Relaxed crystal structures

NiBe3 (P63/mmc), no spin, relaxed in r2SCAN:
{"group": "P6_3/mmc", "cell": {"a": 4.579, "c": 3.679}, "sites": [["Ni", "2c", "1/3", "2/3", 0.25], ["Be", "6h", 0.8332, 0.6664, 0.25]]}

LiAl3 (P63/mmc), relaxed in r2SCAN:
{"group": "P6_3/mmc", "cell": {"a": 5.636, "c": 4.656}, "sites": [["Li", "2c", "1/3", "2/3", 0.25], ["Al", "6h", 0.8336, 0.6672, 0.25]]}

Li3Al (P63/mmc), no spin, relaxed in r2SCAN:
{"group": "P6_3/mmc", "cell": {"a": 5.806, "c": 4.765}, "sites": [["Al", "2c", "1/3", "2/3", 0.25], ["Li", "6h", 0.8273, 0.6546, 0.25]]}

RhBe3 (P63/mmc), no spin, relaxed in r2SCAN:
{"group": "P6_3/mmc", "cell": {"a": 4.806, "c": 3.733}, "sites": [["Rh", "2c", "1/3", "2/3", 0.25], ["Be", "6h", 0.8398, 0.6796, 0.25]]}
